Relaxed structures: Fd-3m ZnAl2S4(100) on R-3c TeO3(01-12)

1 cell of ZnAl2S4(100) on 2 of TeO3(01-12), with [01-1] along [20-2-1]; the film is strained by +3.8% and −2.2% in the plane and −0.7% along its normal. The learned potential PET-MAD placed the film on the substrate, for up to three pairs of terminations. DFT then relaxed up to 6 Å on each side of the interface, with the rest of the substrate held and the rest of the film rigid, and the same atoms of each slab alone.

The interface (16 Al, 72 O, 32 S, 24 Te and 8 Zn atoms), relaxed in r2SCAN+rVV10:
152
Lattice="4.883 5.1811 0 -4.883 5.1811 0 0 0 56" pbc="T T F"
O -3.075 4.127 7.038
O 1.808 4.127 7.038
O -1.415 2.418 8.209
O -1.415 7.599 8.209
O -0.747 5.045 8.312
O 4.136 5.045 8.312
Te -2.429 4.055 8.713
Te 2.454 4.055 8.713
Te -0.014 1.45 9.061
Te -0.014 6.631 9.061
O -3.235 5.754 9.347
O 1.648 5.754 9.347
O 0.911 3.06 9.442
O 0.911 8.241 9.442
O -1.748 3.898 10.579
O 3.135 3.898 10.579
O -0.797 1.294 10.746
O -0.797 6.475 10.746
O 1.568 2.102 11.921
O -4.027 4.711 11.905
O 0.856 4.711 11.905
O 1.568 7.283 11.921
Te -2.439 3.747 12.415
Te 2.444 3.747 12.415
Te 0.004 1.151 12.494
Te 0.004 6.332 12.494
O -0.878 2.777 12.97
O -1.564 5.368 12.97
O 3.319 5.367 12.97
O -0.878 7.958 12.97
O 0.686 1.013 14.245
O -3.128 3.604 14.245
O 1.755 3.604 14.245
O 0.686 6.194 14.245
O -1.564 1.84 15.52
O -0.878 4.431 15.52
O 4.005 4.431 15.52
O -1.564 7.022 15.52
Te 0 0.869 16.019
Te -2.442 3.459 16.019
Te 2.442 3.459 16.019
Te 0 6.05 16.019
O 0.877 2.487 16.517
O -3.319 5.078 16.517
O 1.564 5.078 16.517
O 0.877 7.668 16.517
O -1.755 3.314 17.793
O -0.687 5.905 17.793
O 4.197 5.905 17.793
O -1.755 8.495 17.793
O 0.877 4.141 19.068
O -3.319 6.732 19.068
O 1.564 6.732 19.068
O 0.877 9.323 19.068
Te 0 0.579 19.567
Te -2.442 3.17 19.567
Te 2.442 3.17 19.567
Te 0 5.76 19.567
O -0.878 2.198 20.065
O -1.564 4.788 20.065
O 3.319 4.788 20.065
O -0.878 7.379 20.065
O 1.755 3.025 21.341
O -4.197 5.615 21.341
O 0.686 5.615 21.341
O 1.755 8.206 21.341
O -0.878 3.852 22.616
O -1.564 6.443 22.616
O 3.319 6.442 22.616
O -0.878 9.033 22.616
Te 0 0.29 23.111
Te -2.443 2.882 23.115
Te 2.44 2.879 23.11
Te 0.001 5.471 23.146
O 0.88 1.905 23.645
O -3.313 4.508 23.629
O 1.577 4.498 23.631
O 0.879 7.099 23.638
O -1.73 2.701 24.888
O -0.671 5.345 24.94
O 4.186 5.322 24.893
O -1.75 7.917 24.908
O 0.861 8.694 26.132
O 0.835 3.521 26.153
O 1.623 6.022 26.188
O -3.228 6.055 26.172
Te 2.391 2.559 26.64
Te -4.836 5.163 26.637
Te 2.472 7.722 26.655
Te 0.014 5.143 26.764
O -1.611 4.223 27.127
O -0.762 1.606 27.171
O 3.416 4.115 27.222
O -0.786 6.86 27.224
O -4.494 4.801 28.522
O 0.332 4.878 28.593
S 1.766 7.393 28.848
Al -0.369 8.292 28.835
S 2.158 2.568 29.006
Zn -3.711 5.881 29.971
Al 0.152 4.475 30.301
S -0.071 7.742 31.033
S -0.157 2.281 31.112
S -2.121 4.745 31.114
S 2.181 5.175 31.094
Al 2.294 7.533 31.289
Zn 3.503 3.863 32.468
S -0.049 4.804 33.612
S 2.478 7.719 33.6
Al -0.002 2.441 33.678
Al -2.341 4.992 33.662
S -4.784 5.154 33.697
S -2.511 7.434 33.71
Zn 1.2 6.254 34.901
S 0.042 2.24 36.058
S -2.528 5.089 36.059
Al -2.462 7.55 36.14
Al -0.022 10.141 36.142
S 2.483 4.83 36.225
S -0.086 7.678 36.223
Zn -1.242 3.664 37.381
S -2.406 7.686 38.537
S -0.081 10.005 38.538
Al 2.418 4.961 38.62
Al -0.024 7.551 38.619
S 0.036 5.096 38.702
S 2.36 7.414 38.7
Zn -3.683 6.254 39.858
S 2.355 5.088 41.015
S 0.042 7.421 41.015
Al -0.022 4.96 41.099
Al 2.421 7.55 41.096
S -0.086 2.497 41.179
S -2.4 4.83 41.181
Zn -1.242 8.845 42.338
S -0.118 4.805 43.487
S -2.537 7.328 43.489
S 2.455 7.647 43.509
Al -0.045 2.3 43.584
Al -2.49 4.87 43.588
S 0.042 10.228 43.732
Zn 0.978 6.394 44.81
Al -2.379 7.496 45.743
S 2.393 4.776 45.884
S 0.131 2.239 45.968
S -2.498 5.072 46.065
S -0.179 7.674 46.334
Al -0.087 10.084 46.297
Zn -0.672 4.098 47.149
Al 2.314 4.964 48.133
S 4.402 5.218 48.559
S 0.39 4.631 49.018

The strained slab of Fd-3m ZnAl2S4(100) alone (16 Al, 32 S and 8 Zn atoms), relaxed in r2SCAN+rVV10:
56
Lattice="4.883 5.1811 0 -4.883 5.1811 0 0 0 34.56" pbc="T T F"
S -2.049 7.212 6.858
S 1.971 7.763 7.321
Al -0.117 7.508 7.732
Zn -3.102 6.672 8.732
S 2.266 5.051 9.565
Al 2.359 7.467 9.586
S -0.054 2.454 9.82
S -2.315 4.802 9.917
S -0.046 7.332 9.984
Al 0.06 4.871 10.14
Zn 3.424 3.773 11.085
S 2.484 7.609 12.158
Al -0.05 2.257 12.308
Al -2.48 4.867 12.308
S -0.093 4.72 12.394
S -2.559 7.369 12.403
S 0.02 10.212 12.379
Zn 1.201 6.227 13.562
S 0.043 2.214 14.719
S -2.527 5.062 14.719
Al -2.462 7.523 14.801
Al -0.021 10.114 14.803
S 2.484 4.803 14.885
S -0.086 7.652 14.884
Zn -1.241 3.637 16.042
S -2.405 7.66 17.198
S -0.08 9.978 17.199
Al 2.419 4.934 17.28
Al -0.023 7.524 17.28
S 0.037 5.07 17.363
S 2.361 7.387 17.361
Zn -3.683 6.227 18.518
S 2.356 5.062 19.676
S 0.043 7.395 19.675
S -0.085 2.471 19.84
S -2.399 4.803 19.842
Al -0.021 4.933 19.759
Al 2.421 7.523 19.757
Zn -1.241 8.818 20.998
S -0.117 4.778 22.148
Al -0.044 2.274 22.245
Al -2.489 4.843 22.249
S -2.536 7.301 22.15
S 2.456 7.621 22.17
S 0.043 10.201 22.393
Zn 0.978 6.367 23.471
Al -2.378 7.469 24.404
S 2.393 4.749 24.545
S 0.132 2.212 24.629
S -2.497 5.045 24.726
S -0.178 7.647 24.994
Al -0.086 10.057 24.957
Zn -0.671 4.071 25.81
Al 2.315 4.938 26.794
S 4.403 5.191 27.22
S 0.391 4.604 27.679
